Relaxed point defects in PbCN2 (Pnma)

Each is one defect in a periodic cell, named by the atoms that it adds and removes. Nearby atoms may have rearranged, and its site needn't be the most stable one. Unless it was free, the lattice is the bulk crystal's, which may come from another functional.

B in place of one C atom (BC15N32Pb16, charge +1), loosely relaxed in HSE06:
64
Lattice="5.5354 -7.6607 0 5.5354 7.6607 0 0 0 11.7138" pbc="T T T"
N 10.168 -0.963 0.65
N 4.648 -0.95 0.638
N 4.575 -4.742 0.709
N 4.59 2.873 0.938
C 3.472 -0.974 1.048
C 8.998 -0.955 1.068
C 8.957 2.894 1.164
C 3.43 2.876 1.405
Pb 6.139 -6.723 1.497
N 2.343 -0.99 1.48
N 7.876 -0.948 1.523
Pb 6.114 -2.823 1.562
Pb 6.177 0.934 1.69
N 7.852 2.871 1.664
Pb 6.169 4.802 1.681
N 2.345 2.881 1.919
N 5.152 -1.047 3.997
N 5.12 6.624 4.064
N 5.07 -4.745 4.22
N 5.085 2.934 4.18
Pb 3.38 -2.887 4.258
Pb 8.887 -2.878 4.281
Pb 3.329 0.946 4.266
Pb 8.909 0.945 4.267
C 6.183 -0.979 4.633
C 6.18 -4.805 4.699
C 6.183 2.877 4.692
C 6.177 6.696 4.654
N 7.339 -4.874 5.143
N 1.765 -0.89 5.176
N 7.287 -0.894 5.192
N 7.334 2.81 5.153
N 9.256 0.856 6.54
N 3.71 -2.768 6.551
N 3.754 0.894 6.557
N 3.696 4.86 6.595
C 4.866 -2.859 7.005
C 4.852 4.782 7.049
C 4.848 1.023 7.123
C 10.38 0.951 7.06
Pb 2.168 -0.994 7.444
Pb 7.694 -1.007 7.448
Pb 7.666 2.834 7.449
N 5.968 -2.944 7.496
Pb 2.134 2.825 7.45
N 5.957 4.714 7.539
N 5.903 -6.633 7.644
N 5.878 1.125 7.76
N 3.076 -2.882 10.045
Pb 4.933 -0.719 10.03
Pb 4.982 -4.792 10.126
N 8.705 0.96 10.098
N 3.494 1.165 10.079
N 3.405 4.621 10.068
Pb 5.037 6.792 10.072
C 7.495 4.607 10.44
C 7.796 -3.065 10.526
C 7.585 1.066 10.514
B 2.222 1.152 10.517
Pb 4.832 2.859 10.459
N 6.643 -3.023 10.93
N 0.952 1.043 10.901
N 6.4 1.13 10.933
N 6.309 4.536 10.878

B in place of one C atom (BC15N32Pb16, atomic moments summing to 0.8 μB), relaxed in HSE06:
64
Lattice="5.5354 -7.6607 0 5.5354 7.6607 0 0 0 11.7138" pbc="T T T"
N 4.555 -4.742 0.711
N 4.599 -0.984 0.728
N 10.09 -1.004 0.712
N 4.599 2.901 0.729
C 3.446 -0.957 1.194
C 8.94 -0.969 1.171
C 3.446 2.873 1.194
C 8.94 2.882 1.17
Pb 6.135 -6.702 1.541
Pb 6.125 -2.867 1.612
Pb 6.136 0.958 1.634
Pb 6.129 4.779 1.607
N 2.348 -0.93 1.702
N 7.84 -0.938 1.681
N 2.348 2.845 1.701
N 7.84 2.85 1.68
N 5.113 -1 4.137
N 5.116 2.916 4.136
N 5.09 -4.747 4.179
Pb 3.348 0.956 4.246
N 5.09 6.66 4.178
Pb 3.365 -2.873 4.259
Pb 8.905 -2.868 4.258
Pb 8.896 0.958 4.272
C 6.186 -4.793 4.691
C 6.195 -0.967 4.682
C 6.196 2.883 4.682
C 6.186 6.708 4.689
N 7.337 -4.844 5.156
N 1.802 -0.899 5.153
N 7.336 -0.927 5.172
N 7.337 2.844 5.173
N 3.744 0.96 6.538
N 3.711 -2.863 6.561
N 9.26 0.958 6.561
N 3.71 4.774 6.561
C 4.871 -2.873 7.01
C 4.875 0.96 7.046
C 4.87 4.789 7.01
C 4.864 -6.703 7.052
N 5.976 -2.883 7.501
Pb 7.692 -0.964 7.479
Pb 2.165 -0.943 7.459
Pb 2.159 2.859 7.454
Pb 7.69 2.883 7.473
N 5.976 4.803 7.5
N 5.944 -6.702 7.601
N 5.947 0.96 7.614
N 8.755 -2.907 9.983
N 3.221 -2.836 9.983
N 3.379 0.957 10.042
Pb 4.994 -4.824 10.136
Pb 4.865 -0.873 10.116
N 8.761 0.959 10.057
Pb 4.869 2.787 10.115
Pb 4.991 6.737 10.14
C 7.663 -2.922 10.515
C 2.129 -2.82 10.515
B 2.145 0.957 10.52
C 7.652 0.958 10.542
N 6.52 -2.938 10.994
N 0.869 0.956 10.951
N 6.492 0.958 10.986
N 6.522 4.856 10.995

B in place of one C atom (BC15N32Pb16, charge -1), loosely relaxed in HSE06:
64
Lattice="5.5354 -7.6607 0 5.5354 7.6607 0 0 0 11.7138" pbc="T T T"
N 4.507 -4.723 0.697
N 4.58 -1.045 0.7
N 10.042 -1.026 0.697
N 4.579 2.962 0.702
C 3.45 -0.959 1.21
C 8.904 -0.966 1.174
C 3.448 2.876 1.209
C 8.905 2.879 1.175
Pb 6.141 -6.697 1.528
Pb 6.123 -2.881 1.594
Pb 6.115 0.964 1.605
Pb 6.122 4.781 1.599
N 7.817 -0.919 1.714
N 7.818 2.83 1.715
N 2.38 -0.878 1.771
N 2.376 2.795 1.767
N 5.092 -4.768 4.197
N 5.118 -0.995 4.17
Pb 3.367 0.965 4.228
N 5.12 2.912 4.168
N 5.094 6.682 4.199
Pb 3.369 -2.878 4.251
Pb 8.903 -2.877 4.255
Pb 8.909 0.963 4.278
C 6.197 -4.795 4.69
C 6.207 -0.971 4.699
C 6.209 2.888 4.697
C 6.199 6.712 4.691
N 7.354 -4.825 5.14
N 1.822 -0.917 5.14
N 7.352 -0.942 5.178
N 7.353 2.859 5.178
N 3.767 0.961 6.541
N 3.731 -2.861 6.554
N 9.269 0.959 6.574
N 3.731 4.778 6.554
C 4.88 -6.703 7.048
C 4.893 -2.875 6.998
C 4.902 0.96 7.04
C 4.893 4.795 6.997
N 6 -2.889 7.483
Pb 7.716 -0.979 7.513
Pb 2.195 -0.946 7.465
Pb 2.193 2.862 7.458
Pb 7.716 2.891 7.512
N 6 4.811 7.482
N 5.969 -6.704 7.578
N 5.979 0.959 7.597
N 8.662 -2.947 9.847
N 3.13 -2.799 9.847
N 3.356 0.957 10.04
N 8.703 0.956 10.021
Pb 5.008 -4.832 10.13
Pb 4.85 -0.867 10.078
Pb 4.852 2.785 10.083
Pb 5.01 6.748 10.131
C 7.638 -2.987 10.496
C 2.106 -2.757 10.496
B 2.134 0.956 10.539
C 7.618 0.956 10.552
N 0.859 0.954 10.982
N 6.47 0.955 11.033
N 6.543 -3.037 11.074
N 6.547 4.955 11.074
